Relaxed surfaces of Fe3BO6 (Pnma)

Miller indices refer to the conventional cell with roughly a = 10.0 Å, b = 8.5 Å, c = 4.5 Å. A slab's termination, or an adsorbate's site, needn't be the most stable one. Unless it was free, the lattice is the bulk crystal's, which may come from another functional.

A (100) slab with H added as an adsorbate (B8Fe24HO48, net moment 1 μB), relaxed in r2SCAN+U with the first 28 atoms held:
81
Lattice="-8.9486 0 0 -4.4743 -8.5494 0 0 0 23.5006" pbc="T T F"
O -12.367 -7.896 5.852
O -7.893 -7.901 5.853
O -7.902 -4.928 5.852
O -3.428 -4.923 5.854
O -7.871 -2.138 6.317
O -3.377 -2.137 6.327
Fe -11.578 -6.407 6.499
Fe -7.103 -6.412 6.498
Fe -8.923 -3.758 6.766
Fe -4.448 -3.751 6.769
Fe -8.919 -0.516 6.763
Fe -4.444 -0.522 6.764
O -5.725 -2.139 7.501
O -1.247 -2.138 7.538
O -10.032 -7.604 7.622
O -5.56 -7.603 7.622
O -10.041 -5.227 7.616
O -5.565 -5.227 7.617
B -7.147 -2.138 7.582
B -2.67 -2.139 7.599
B -9.414 -6.415 8.299
O -7.971 -6.412 8.322
B -4.94 -6.414 8.298
O -3.497 -6.412 8.323
O -7.766 -3.324 8.36
O -3.296 -3.324 8.371
O -7.766 -0.952 8.361
O -3.298 -0.952 8.372
Fe -11.268 -8.023 9.201
Fe -6.781 -8.026 9.219
Fe -11.269 -4.802 9.218
Fe -6.791 -4.81 9.203
Fe -9.059 -2.136 9.612
Fe -4.566 -2.13 9.634
O -9.997 -6.414 9.678
O -5.516 -6.409 9.683
O -10.133 -3.563 10.144
O -5.659 -3.558 10.136
O -5.662 -0.712 10.148
O -1.183 -0.713 10.151
O -12.244 -7.828 10.849
O -7.757 -7.834 10.858
O -7.769 -4.993 10.855
O -3.282 -4.981 10.871
Fe -8.867 -6.427 11.327
O -7.91 -2.143 11.307
O -3.441 -2.139 11.323
Fe -4.374 -6.404 11.38
Fe -6.64 -3.726 11.772
Fe -2.157 -3.704 11.805
Fe -6.65 -0.525 11.791
Fe -2.144 -0.535 11.824
O -10.141 -7.577 12.631
O -10.116 -5.208 12.632
O -5.667 -5.211 12.626
O -5.653 -7.584 12.652
O -9.943 -2.131 12.656
B -8.518 -2.123 12.683
O -5.47 -2.142 12.678
B -4.022 -2.12 12.709
O -3.444 -0.899 13.345
B -10.758 -6.394 13.403
B -6.251 -6.408 13.419
O -7.892 -3.321 13.388
O -3.387 -3.299 13.403
O -7.876 -0.949 13.359
O -12.171 -6.376 13.48
O -7.685 -6.406 13.511
Fe -8.857 -4.88 14.121
Fe -9.007 -8.05 14.233
Fe -4.524 -4.763 14.209
Fe -4.499 -8.036 14.281
Fe -6.356 -2.128 14.494
Fe -1.892 -2.079 14.585
O -10.031 -6.388 14.676
O -5.549 -6.377 14.685
O -5.547 -3.603 15.148
O -5.588 -0.629 15.154
O -9.876 -3.739 15.314
O -0.991 -0.618 15.25
H -10.369 -4.284 15.936

A (100) slab with H added as an adsorbate (B8Fe24HO48, net moment 1 μB), relaxed in r2SCAN+U with the first 28 atoms held:
81
Lattice="-8.9486 0 0 -4.4743 -8.5494 0 0 0 23.5006" pbc="T T F"
O -12.367 -7.896 5.852
O -7.893 -7.901 5.853
O -7.902 -4.928 5.852
O -3.428 -4.923 5.854
O -7.871 -2.138 6.317
O -3.377 -2.137 6.327
Fe -11.578 -6.407 6.499
Fe -7.103 -6.412 6.498
Fe -8.923 -3.758 6.766
Fe -4.448 -3.751 6.769
Fe -8.919 -0.516 6.763
Fe -4.444 -0.522 6.764
O -5.725 -2.139 7.501
O -1.247 -2.138 7.538
O -10.032 -7.604 7.622
O -5.56 -7.603 7.622
O -10.041 -5.227 7.616
O -5.565 -5.227 7.617
B -7.147 -2.138 7.582
B -2.67 -2.139 7.599
B -9.414 -6.415 8.299
O -7.971 -6.412 8.322
B -4.94 -6.414 8.298
O -3.497 -6.412 8.323
O -7.766 -3.324 8.36
O -3.296 -3.324 8.371
O -7.766 -0.952 8.361
O -3.298 -0.952 8.372
Fe -11.266 -8.024 9.203
Fe -6.78 -8.027 9.221
Fe -11.267 -4.803 9.218
Fe -6.792 -4.811 9.203
Fe -9.056 -2.137 9.612
Fe -4.563 -2.131 9.636
O -9.995 -6.414 9.679
O -5.515 -6.409 9.683
O -10.131 -3.563 10.145
O -5.657 -3.559 10.135
O -5.659 -0.712 10.152
O -1.182 -0.715 10.154
O -12.242 -7.829 10.85
O -7.756 -7.838 10.859
O -7.767 -4.995 10.856
O -3.278 -4.984 10.873
Fe -8.864 -6.43 11.334
O -7.905 -2.142 11.306
O -3.438 -2.144 11.327
Fe -4.374 -6.406 11.379
Fe -6.636 -3.727 11.77
Fe -2.154 -3.707 11.806
Fe -6.647 -0.523 11.794
Fe -2.143 -0.538 11.828
O -10.139 -7.574 12.635
O -5.647 -7.585 12.649
O -10.112 -5.204 12.644
O -5.66 -5.213 12.626
O -9.94 -2.134 12.657
B -8.513 -2.125 12.682
O -5.464 -2.146 12.683
B -4.016 -2.12 12.716
O -3.441 -0.897 13.344
B -10.753 -6.389 13.414
B -6.247 -6.408 13.414
O -7.887 -3.323 13.382
O -3.376 -3.299 13.414
O -7.872 -0.951 13.361
O -12.165 -6.376 13.494
O -7.681 -6.407 13.499
Fe -8.842 -4.885 14.128
Fe -9.006 -8.058 14.236
Fe -4.518 -4.766 14.215
Fe -4.495 -8.036 14.283
Fe -6.358 -2.133 14.494
Fe -1.872 -2.099 14.592
O -10.019 -6.388 14.684
O -5.551 -6.381 14.682
O -5.554 -3.61 15.149
O -5.588 -0.636 15.156
O -0.992 -0.619 15.245
O -9.823 -3.736 15.345
H -10.25 -4.258 16.032

A (100) slab with H added as an adsorbate (B8Fe24HO48, net moment 1 μB), relaxed in r2SCAN+U with the first 28 atoms held:
81
Lattice="-8.9486 0 0 -4.4743 -8.5494 0 0 0 23.5006" pbc="T T F"
O -12.367 -7.896 5.852
O -7.893 -7.901 5.853
O -7.902 -4.928 5.852
O -3.428 -4.923 5.854
O -7.871 -2.138 6.317
O -3.377 -2.137 6.327
Fe -11.578 -6.407 6.499
Fe -7.103 -6.412 6.498
Fe -8.923 -3.758 6.766
Fe -4.448 -3.751 6.769
Fe -8.919 -0.516 6.763
Fe -4.444 -0.522 6.764
O -5.725 -2.139 7.501
O -1.247 -2.138 7.538
O -10.032 -7.604 7.622
O -5.56 -7.603 7.622
O -10.041 -5.227 7.616
O -5.565 -5.227 7.617
B -7.147 -2.138 7.582
B -2.67 -2.139 7.599
B -9.414 -6.415 8.299
O -7.971 -6.412 8.322
B -4.94 -6.414 8.298
O -3.497 -6.412 8.323
O -7.766 -3.324 8.36
O -3.296 -3.324 8.371
O -7.766 -0.952 8.361
O -3.298 -0.952 8.372
Fe -11.253 -8.023 9.203
Fe -6.795 -8.017 9.202
Fe -11.261 -4.809 9.215
Fe -6.796 -4.805 9.212
Fe -9.05 -2.142 9.622
Fe -4.564 -2.142 9.637
O -9.99 -6.412 9.682
O -5.524 -6.412 9.678
O -5.659 -0.724 10.144
O -1.184 -0.715 10.147
O -10.131 -3.563 10.154
O -5.665 -3.558 10.151
O -12.234 -7.825 10.842
O -7.777 -7.839 10.847
O -7.774 -4.981 10.862
O -3.304 -4.984 10.851
Fe -4.387 -6.413 11.345
O -7.913 -2.146 11.332
O -3.422 -2.136 11.329
Fe -8.856 -6.41 11.407
Fe -2.132 -3.784 11.814
Fe -6.649 -3.726 11.794
Fe -6.636 -0.522 11.79
Fe -2.177 -0.533 11.77
O -5.648 -7.611 12.607
O -10.15 -5.275 12.626
O -5.678 -5.236 12.617
O -10.138 -7.631 12.659
O -9.914 -2.161 12.719
O -5.439 -2.152 12.688
B -4.002 -2.16 12.703
B -8.465 -2.1 12.732
O -7.886 -0.87 13.336
O -7.714 -6.466 13.411
B -10.751 -6.403 13.439
B -6.294 -6.442 13.37
O -3.374 -3.349 13.375
O -3.376 -0.975 13.418
O -12.189 -6.407 13.511
O -7.797 -3.217 13.468
Fe -4.491 -8.01 14.211
Fe -8.804 -4.848 14.221
Fe -4.506 -4.838 14.194
Fe -9.039 -8.039 14.273
Fe -6.278 -2.208 14.524
Fe -1.903 -2.049 14.46
O -10.068 -6.439 14.708
O -5.605 -6.434 14.654
O -5.436 -3.661 15.191
O -5.537 -0.704 15.189
O -1.026 -0.654 15.152
O -10.061 -3.612 15.285
H -10.549 -4.174 15.895

A (100) slab with H added as an adsorbate (B8Fe24HO48, net moment 1 μB), relaxed in r2SCAN+U with the first 28 atoms held:
81
Lattice="-8.9486 0 0 -4.4743 -8.5494 0 0 0 23.5006" pbc="T T F"
O -12.367 -7.896 5.852
O -7.893 -7.901 5.853
O -7.902 -4.928 5.852
O -3.428 -4.923 5.854
O -7.871 -2.138 6.317
O -3.377 -2.137 6.327
Fe -11.578 -6.407 6.499
Fe -7.103 -6.412 6.498
Fe -8.923 -3.758 6.766
Fe -4.448 -3.751 6.769
Fe -8.919 -0.516 6.763
Fe -4.444 -0.522 6.764
O -5.725 -2.139 7.501
O -1.247 -2.138 7.538
O -10.032 -7.604 7.622
O -5.56 -7.603 7.622
O -10.041 -5.227 7.616
O -5.565 -5.227 7.617
B -7.147 -2.138 7.582
B -2.67 -2.139 7.599
B -9.414 -6.415 8.299
O -7.971 -6.412 8.322
B -4.94 -6.414 8.298
O -3.497 -6.412 8.323
O -7.766 -3.324 8.36
O -3.296 -3.324 8.371
O -7.766 -0.952 8.361
O -3.298 -0.952 8.372
Fe -11.266 -8.039 9.193
Fe -6.776 -8.012 9.226
Fe -11.279 -4.798 9.203
Fe -6.77 -4.813 9.222
Fe -9.06 -2.139 9.613
Fe -4.569 -2.137 9.635
O -10.01 -6.412 9.666
O -5.508 -6.413 9.686
O -10.13 -3.569 10.147
O -5.659 -0.719 10.145
O -5.666 -3.557 10.166
O -1.191 -0.718 10.163
O -12.239 -7.864 10.832
O -3.302 -4.961 10.845
O -7.767 -7.823 10.87
O -7.728 -5.036 10.891
Fe -8.925 -6.419 11.284
O -7.923 -2.142 11.305
O -3.441 -2.139 11.325
Fe -4.269 -6.428 11.463
Fe -6.662 -3.72 11.807
Fe -2.165 -3.721 11.799
Fe -6.648 -0.545 11.803
Fe -2.157 -0.531 11.818
O -10.103 -7.592 12.583
O -5.706 -7.509 12.642
O -10.105 -5.215 12.583
O -9.951 -2.104 12.68
B -8.507 -2.136 12.703
O -5.474 -2.138 12.679
B -4.031 -2.12 12.707
O -5.702 -5.216 12.795
B -6.416 -6.402 13.091
O -12.186 -6.395 13.284
B -10.767 -6.399 13.326
O -7.919 -3.359 13.346
O -3.412 -3.3 13.406
O -7.848 -1.001 13.397
O -3.429 -0.918 13.354
O -7.628 -6.417 13.687
Fe -8.991 -8.013 14.238
Fe -9.041 -4.75 14.253
Fe -4.488 -4.678 14.347
Fe -4.388 -7.956 14.453
Fe -6.389 -2.072 14.494
Fe -1.854 -2.033 14.542
O -10.1 -6.4 14.617
O -10.021 -3.566 15.163
O -5.682 -3.601 15.163
O -5.525 -0.632 15.158
O -1.216 -0.518 15.201
O -4.539 -6.192 15.511
H -5.174 -6.128 16.231

A (100) slab with H added as an adsorbate (B8Fe24HO48, net moment 1 μB), relaxed in r2SCAN+U with the first 28 atoms held:
81
Lattice="-8.9486 0 0 -4.4743 -8.5494 0 0 0 23.5006" pbc="T T F"
O -12.367 -7.896 5.852
O -7.893 -7.901 5.853
O -7.902 -4.928 5.852
O -3.428 -4.923 5.854
O -7.871 -2.138 6.317
O -3.377 -2.137 6.327
Fe -11.578 -6.407 6.499
Fe -7.103 -6.412 6.498
Fe -8.923 -3.758 6.766
Fe -4.448 -3.751 6.769
Fe -8.919 -0.516 6.763
Fe -4.444 -0.522 6.764
O -5.725 -2.139 7.501
O -1.247 -2.138 7.538
O -10.032 -7.604 7.622
O -5.56 -7.603 7.622
O -10.041 -5.227 7.616
O -5.565 -5.227 7.617
B -7.147 -2.138 7.582
B -2.67 -2.139 7.599
B -9.414 -6.415 8.299
O -7.971 -6.412 8.322
B -4.94 -6.414 8.298
O -3.497 -6.412 8.323
O -7.766 -3.324 8.36
O -3.296 -3.324 8.371
O -7.766 -0.952 8.361
O -3.298 -0.952 8.372
Fe -11.273 -8.019 9.192
Fe -6.777 -8.016 9.212
Fe -11.272 -4.807 9.212
Fe -6.78 -4.809 9.213
Fe -9.054 -2.143 9.617
Fe -4.563 -2.142 9.64
O -10 -6.412 9.676
O -5.515 -6.412 9.682
O -5.655 -0.716 10.136
O -10.141 -3.561 10.154
O -5.658 -3.556 10.156
O -1.189 -0.724 10.155
O -12.251 -7.842 10.837
O -7.779 -4.987 10.847
O -7.76 -7.825 10.855
O -3.299 -4.978 10.86
Fe -8.872 -6.41 11.33
O -7.904 -2.14 11.318
Fe -4.357 -6.405 11.445
O -3.439 -2.144 11.351
Fe -6.619 -3.781 11.808
Fe -2.172 -3.738 11.8
Fe -6.647 -0.531 11.756
Fe -2.165 -0.519 11.8
O -10.095 -7.621 12.599
O -5.682 -5.262 12.628
O -10.136 -5.242 12.611
O -5.674 -7.62 12.679
O -9.922 -2.15 12.682
B -8.483 -2.16 12.688
O -5.449 -2.149 12.72
B -4.002 -2.117 12.744
O -12.181 -6.496 13.355
B -10.766 -6.449 13.353
O -7.856 -3.341 13.375
O -7.857 -0.964 13.392
O -3.394 -0.908 13.379
B -6.261 -6.386 13.459
O -3.364 -3.268 13.462
O -7.693 -6.403 13.581
Fe -8.956 -8 14.218
Fe -8.98 -4.829 14.218
Fe -4.526 -8.022 14.251
Fe -4.397 -4.798 14.29
Fe -1.808 -2.168 14.511
Fe -6.402 -2.009 14.451
O -10.095 -6.435 14.645
O -5.526 -6.403 14.715
O -9.963 -3.652 15.171
O -1.028 -0.682 15.179
O -5.501 -0.636 15.169
O -5.718 -3.551 15.372
H -5.439 -3.354 16.273

A (100) slab with H added as an adsorbate (B8Fe24HO48, net moment 1 μB), relaxed in r2SCAN+U with the first 28 atoms held:
81
Lattice="-8.9486 0 0 -4.4743 -8.5494 0 0 0 23.5006" pbc="T T F"
O -12.367 -7.896 5.852
O -7.893 -7.901 5.853
O -7.902 -4.928 5.852
O -3.428 -4.923 5.854
O -7.871 -2.138 6.317
O -3.377 -2.137 6.327
Fe -11.578 -6.407 6.499
Fe -7.103 -6.412 6.498
Fe -8.923 -3.758 6.766
Fe -4.448 -3.751 6.769
Fe -8.919 -0.516 6.763
Fe -4.444 -0.522 6.764
O -5.725 -2.139 7.501
O -1.247 -2.138 7.538
O -10.032 -7.604 7.622
O -5.56 -7.603 7.622
O -10.041 -5.227 7.616
O -5.565 -5.227 7.617
B -7.147 -2.138 7.582
B -2.67 -2.139 7.599
B -9.414 -6.415 8.299
O -7.971 -6.412 8.322
B -4.94 -6.414 8.298
O -3.497 -6.412 8.323
O -7.766 -3.324 8.36
O -3.296 -3.324 8.371
O -7.766 -0.952 8.361
O -3.298 -0.952 8.372
Fe -11.258 -8.02 9.228
Fe -6.795 -8.027 9.195
Fe -11.25 -4.802 9.226
Fe -6.793 -4.794 9.197
Fe -9.05 -2.145 9.625
Fe -4.562 -2.139 9.645
O -9.985 -6.413 9.684
O -5.527 -6.413 9.668
O -5.657 -3.557 10.139
O -1.181 -0.715 10.132
O -10.14 -3.561 10.186
O -5.654 -0.716 10.168
O -7.748 -7.841 10.845
O -7.763 -4.979 10.831
O -12.204 -7.799 10.904
O -3.277 -5.01 10.881
Fe -4.44 -6.403 11.3
O -3.447 -2.184 11.346
O -7.912 -2.083 11.31
Fe -8.812 -6.41 11.384
Fe -6.61 -3.757 11.801
Fe -2.172 -3.778 11.844
Fe -2.153 -0.55 11.781
Fe -6.622 -0.531 11.823
O -5.6 -7.635 12.616
O -5.603 -5.263 12.554
O -10.027 -7.629 12.677
O -10.097 -5.261 12.68
O -9.95 -2.155 12.678
B -8.503 -2.171 12.679
O -5.473 -2.115 12.727
B -4.029 -2.118 12.729
O -7.902 -3.38 13.262
O -3.375 -0.926 13.337
O -7.616 -6.407 13.443
B -6.192 -6.402 13.367
O -7.895 -0.99 13.447
B -10.538 -6.475 13.463
O -3.431 -3.284 13.486
O -11.983 -6.584 13.689
Fe -4.624 -8.125 14.282
Fe -8.805 -8.04 14.291
Fe -8.839 -4.774 14.275
Fe -4.845 -4.457 14.394
H -12.125 -6.092 14.514
Fe -1.879 -2.23 14.513
O -5.478 -6.395 14.633
Fe -6.4 -1.968 14.588
O -9.84 -6.411 14.726
O -9.921 -3.636 15.163
O -1.225 -0.679 15.188
O -5.397 -0.599 15.214
O -6.053 -3.505 15.41

A (100) slab with H added as an adsorbate (B8Fe24HO48, net moment 1 μB), relaxed in r2SCAN+U with the first 28 atoms held:
81
Lattice="-8.9486 0 0 -4.4743 -8.5494 0 0 0 23.5006" pbc="T T F"
O -12.367 -7.896 5.852
O -7.893 -7.901 5.853
O -7.902 -4.928 5.852
O -3.428 -4.923 5.854
O -7.871 -2.138 6.317
O -3.377 -2.137 6.327
Fe -11.578 -6.407 6.499
Fe -7.103 -6.412 6.498
Fe -8.923 -3.758 6.766
Fe -4.448 -3.751 6.769
Fe -8.919 -0.516 6.763
Fe -4.444 -0.522 6.764
O -5.725 -2.139 7.501
O -1.247 -2.138 7.538
O -10.032 -7.604 7.622
O -5.56 -7.603 7.622
O -10.041 -5.227 7.616
O -5.565 -5.227 7.617
B -7.147 -2.138 7.582
B -2.67 -2.139 7.599
B -9.414 -6.415 8.299
O -7.971 -6.412 8.322
B -4.94 -6.414 8.298
O -3.497 -6.412 8.323
O -7.766 -3.324 8.36
O -3.296 -3.324 8.371
O -7.766 -0.952 8.361
O -3.298 -0.952 8.372
Fe -11.258 -8.027 9.223
Fe -6.784 -8.008 9.204
Fe -11.261 -4.802 9.227
Fe -6.784 -4.816 9.202
O -5.565 -6.411 9.637
Fe -9.039 -2.13 9.62
Fe -4.552 -2.145 9.639
O -9.981 -6.412 9.69
O -10.099 -3.56 10.17
O -5.656 -3.558 10.154
O -5.625 -0.719 10.169
O -1.18 -0.714 10.155
O -12.192 -7.871 10.884
O -7.756 -7.835 10.875
O -7.756 -4.989 10.875
O -3.248 -4.95 10.887
Fe -4.393 -6.411 11.322
Fe -8.844 -6.413 11.362
O -3.417 -2.161 11.361
O -7.893 -2.115 11.357
Fe -2.134 -3.758 11.81
Fe -6.625 -3.743 11.789
Fe -6.61 -0.517 11.807
Fe -2.146 -0.529 11.79
O -10.068 -7.594 12.737
O -5.642 -7.622 12.691
O -10.081 -5.243 12.737
O -5.641 -5.197 12.691
O -9.913 -2.144 12.721
B -8.473 -2.14 12.727
O -5.438 -2.13 12.723
B -3.998 -2.132 12.731
B -6.217 -6.409 13.422
O -7.833 -3.318 13.388
O -3.359 -0.954 13.387
B -10.509 -6.421 13.536
O -7.625 -6.409 13.525
O -3.39 -3.321 13.47
O -7.867 -0.949 13.463
O -11.947 -6.431 13.976
Fe -8.817 -8.062 14.295
Fe -4.628 -8.148 14.291
Fe -8.827 -4.763 14.285
Fe -4.636 -4.667 14.292
Fe -1.861 -2.23 14.522
Fe -6.336 -2.037 14.524
O -5.472 -6.409 14.71
O -9.778 -6.415 14.797
H -11.75 -6.419 14.93
O -9.938 -3.656 15.194
O -5.681 -3.571 15.24
O -1.199 -0.699 15.236
O -5.45 -0.623 15.205

A (100) slab with H added as an adsorbate (B8Fe24HO48, net moment 1 μB), relaxed in r2SCAN+U with the first 28 atoms held:
81
Lattice="-8.9486 0 0 -4.4743 -8.5494 0 0 0 23.5006" pbc="T T F"
O -12.367 -7.896 5.852
O -7.893 -7.901 5.853
O -7.902 -4.928 5.852
O -3.428 -4.923 5.854
O -7.871 -2.138 6.317
O -3.377 -2.137 6.327
Fe -11.578 -6.407 6.499
Fe -7.103 -6.412 6.498
Fe -8.923 -3.758 6.766
Fe -4.448 -3.751 6.769
Fe -8.919 -0.516 6.763
Fe -4.444 -0.522 6.764
O -5.725 -2.139 7.501
O -1.247 -2.138 7.538
O -10.032 -7.604 7.622
O -5.56 -7.603 7.622
O -10.041 -5.227 7.616
O -5.565 -5.227 7.617
B -7.147 -2.138 7.582
B -2.67 -2.139 7.599
B -9.414 -6.415 8.299
O -7.971 -6.412 8.322
B -4.94 -6.414 8.298
O -3.497 -6.412 8.323
O -7.766 -3.324 8.36
O -3.296 -3.324 8.371
O -7.766 -0.952 8.361
O -3.298 -0.952 8.372
Fe -11.258 -8.02 9.203
Fe -6.799 -8.018 9.209
Fe -11.264 -4.808 9.221
Fe -6.795 -4.802 9.209
Fe -9.052 -2.145 9.615
Fe -4.565 -2.141 9.632
O -9.988 -6.414 9.684
O -5.525 -6.411 9.678
O -5.659 -3.562 10.144
O -5.656 -0.716 10.144
O -1.176 -0.712 10.135
O -10.125 -3.573 10.156
O -12.232 -7.813 10.852
O -7.768 -7.845 10.86
O -7.772 -4.981 10.861
O -3.293 -4.997 10.866
Fe -4.409 -6.41 11.345
O -3.414 -2.158 11.3
O -7.906 -2.126 11.307
Fe -8.844 -6.408 11.396
Fe -2.12 -3.783 11.823
Fe -6.64 -3.727 11.793
Fe -2.146 -0.561 11.778
Fe -6.646 -0.525 11.782
O -5.662 -7.609 12.618
O -5.688 -5.241 12.627
O -10.137 -7.618 12.685
O -10.142 -5.295 12.66
O -9.911 -2.164 12.691
B -3.996 -2.172 12.673
B -8.47 -2.108 12.704
O -5.437 -2.139 12.662
O -7.879 -0.888 13.347
B -10.776 -6.419 13.371
B -6.303 -6.439 13.4
O -3.393 -3.359 13.351
O -7.778 -3.225 13.413
O -3.369 -0.985 13.355
O -7.729 -6.473 13.47
O -12.175 -6.415 13.552
Fe -8.895 -8.116 14.176
Fe -4.547 -8.057 14.232
Fe -4.52 -4.81 14.207
Fe -8.853 -4.71 14.311
Fe -6.296 -2.15 14.488
Fe -1.83 -2.203 14.545
O -10.05 -6.458 14.748
O -5.593 -6.417 14.669
O -5.505 -0.641 15.142
O -5.487 -3.617 15.155
O -1.078 -0.661 15.163
O -10.077 -3.671 15.256
H -10.635 -6.5 15.509

A (100) slab with H added as an adsorbate (B8Fe24HO48, net moment 1 μB), relaxed in r2SCAN+U with the first 28 atoms held:
81
Lattice="-8.9486 0 0 -4.4743 -8.5494 0 0 0 23.5006" pbc="T T F"
O -12.367 -7.896 5.852
O -7.893 -7.901 5.853
O -7.902 -4.928 5.852
O -3.428 -4.923 5.854
O -7.871 -2.138 6.317
O -3.377 -2.137 6.327
Fe -11.578 -6.407 6.499
Fe -7.103 -6.412 6.498
Fe -8.923 -3.758 6.766
Fe -4.448 -3.751 6.769
Fe -8.919 -0.516 6.763
Fe -4.444 -0.522 6.764
O -5.725 -2.139 7.501
O -1.247 -2.138 7.538
O -10.032 -7.604 7.622
O -5.56 -7.603 7.622
O -10.041 -5.227 7.616
O -5.565 -5.227 7.617
B -7.147 -2.138 7.582
B -2.67 -2.139 7.599
B -9.414 -6.415 8.299
O -7.971 -6.412 8.322
B -4.94 -6.414 8.298
O -3.497 -6.412 8.323
O -7.766 -3.324 8.36
O -3.296 -3.324 8.371
O -7.766 -0.952 8.361
O -3.298 -0.952 8.372
Fe -11.259 -8.02 9.209
Fe -6.795 -8.018 9.216
Fe -11.257 -4.808 9.208
Fe -6.795 -4.809 9.196
Fe -9.053 -2.131 9.617
Fe -4.564 -2.133 9.639
O -9.99 -6.413 9.682
O -5.524 -6.412 9.679
O -10.135 -3.554 10.144
O -5.658 -3.558 10.14
O -5.657 -0.716 10.154
O -1.191 -0.714 10.156
O -12.252 -7.838 10.845
O -7.777 -4.988 10.842
O -3.292 -4.993 10.846
O -7.775 -7.842 10.866
O -7.899 -2.137 11.319
O -3.437 -2.129 11.338
Fe -8.854 -6.415 11.412
Fe -4.384 -6.413 11.355
Fe -6.654 -3.742 11.758
Fe -2.164 -3.747 11.789
Fe -6.614 -0.49 11.807
Fe -2.172 -0.538 11.803
O -10.156 -7.555 12.634
O -5.667 -7.586 12.624
O -10.142 -5.196 12.649
O -5.658 -5.209 12.616
B -3.991 -2.162 12.738
O -9.915 -2.123 12.681
B -8.478 -2.114 12.691
O -5.441 -2.114 12.718
B -10.759 -6.411 13.432
O -7.717 -6.371 13.413
B -6.298 -6.387 13.377
O -3.403 -3.388 13.356
O -7.851 -3.306 13.402
O -7.853 -0.929 13.371
O -12.197 -6.406 13.496
O -3.331 -1.036 13.459
Fe -4.498 -7.992 14.216
Fe -4.495 -4.813 14.208
Fe -8.864 -7.991 14.251
Fe -9.033 -4.796 14.264
Fe -6.39 -2.251 14.445
Fe -1.805 -2.079 14.512
O -10.08 -6.369 14.701
O -5.604 -6.389 14.66
O -9.985 -3.566 15.184
O -5.495 -3.618 15.17
O -0.996 -0.609 15.186
O -5.66 -0.679 15.311
H -5.458 -0.784 16.246

A (100) slab with H added as an adsorbate (B8Fe24HO48, net moment 1 μB), relaxed in r2SCAN+U with the first 28 atoms held:
81
Lattice="-8.9486 0 0 -4.4743 -8.5494 0 0 0 23.5006" pbc="T T F"
O -12.367 -7.896 5.852
O -7.893 -7.901 5.853
O -7.902 -4.928 5.852
O -3.428 -4.923 5.854
O -7.871 -2.138 6.317
O -3.377 -2.137 6.327
Fe -11.578 -6.407 6.499
Fe -7.103 -6.412 6.498
Fe -8.923 -3.758 6.766
Fe -4.448 -3.751 6.769
Fe -8.919 -0.516 6.763
Fe -4.444 -0.522 6.764
O -5.725 -2.139 7.501
O -1.247 -2.138 7.538
O -10.032 -7.604 7.622
O -5.56 -7.603 7.622
O -10.041 -5.227 7.616
O -5.565 -5.227 7.617
B -7.147 -2.138 7.582
B -2.67 -2.139 7.599
B -9.414 -6.415 8.299
O -7.971 -6.412 8.322
B -4.94 -6.414 8.298
O -3.497 -6.412 8.323
O -7.766 -3.324 8.36
O -3.296 -3.324 8.371
O -7.766 -0.952 8.361
O -3.298 -0.952 8.372
Fe -6.795 -8.022 9.202
Fe -11.277 -4.812 9.202
Fe -6.79 -4.805 9.195
Fe -11.251 -8.058 9.262
Fe -9.035 -2.134 9.628
Fe -4.56 -2.137 9.627
O -9.991 -6.399 9.683
O -5.534 -6.407 9.675
O -5.58 -0.704 10.079
O -10.122 -3.564 10.153
O -5.656 -3.569 10.152
O -1.186 -0.718 10.157
O -12.269 -7.791 10.837
O -7.749 -7.82 10.883
O -7.76 -4.999 10.866
O -3.281 -4.974 10.877
Fe -8.89 -6.406 11.314
Fe -4.393 -6.411 11.332
O -7.906 -2.147 11.366
O -3.409 -2.142 11.366
Fe -6.633 -3.748 11.773
Fe -2.139 -3.744 11.793
Fe -6.598 -0.539 11.796
Fe -2.149 -0.533 11.789
O -10.084 -7.561 12.654
O -5.652 -7.595 12.668
O -10.116 -5.21 12.699
O -5.645 -5.219 12.674
O -5.416 -2.184 12.73
B -3.982 -2.159 12.738
O -9.912 -2.137 12.722
B -8.47 -2.132 12.741
B -6.228 -6.4 13.447
O -7.833 -3.348 13.419
O -3.336 -3.322 13.44
O -3.392 -0.947 13.424
B -10.724 -6.408 13.453
O -7.859 -0.994 13.502
O -12.135 -6.417 13.579
O -7.656 -6.4 13.571
Fe -8.827 -7.931 14.115
Fe -4.499 -8.047 14.233
Fe -4.465 -4.795 14.245
Fe -8.959 -4.784 14.272
Fe -6.358 -2.213 14.435
Fe -1.817 -2.146 14.537
O -9.982 -6.448 14.733
O -5.511 -6.403 14.715
O -9.954 -3.617 15.219
O -5.5 -3.605 15.176
O -5.465 -0.612 15.246
O -1.084 -0.628 15.188
H -5.984 -0.055 15.836
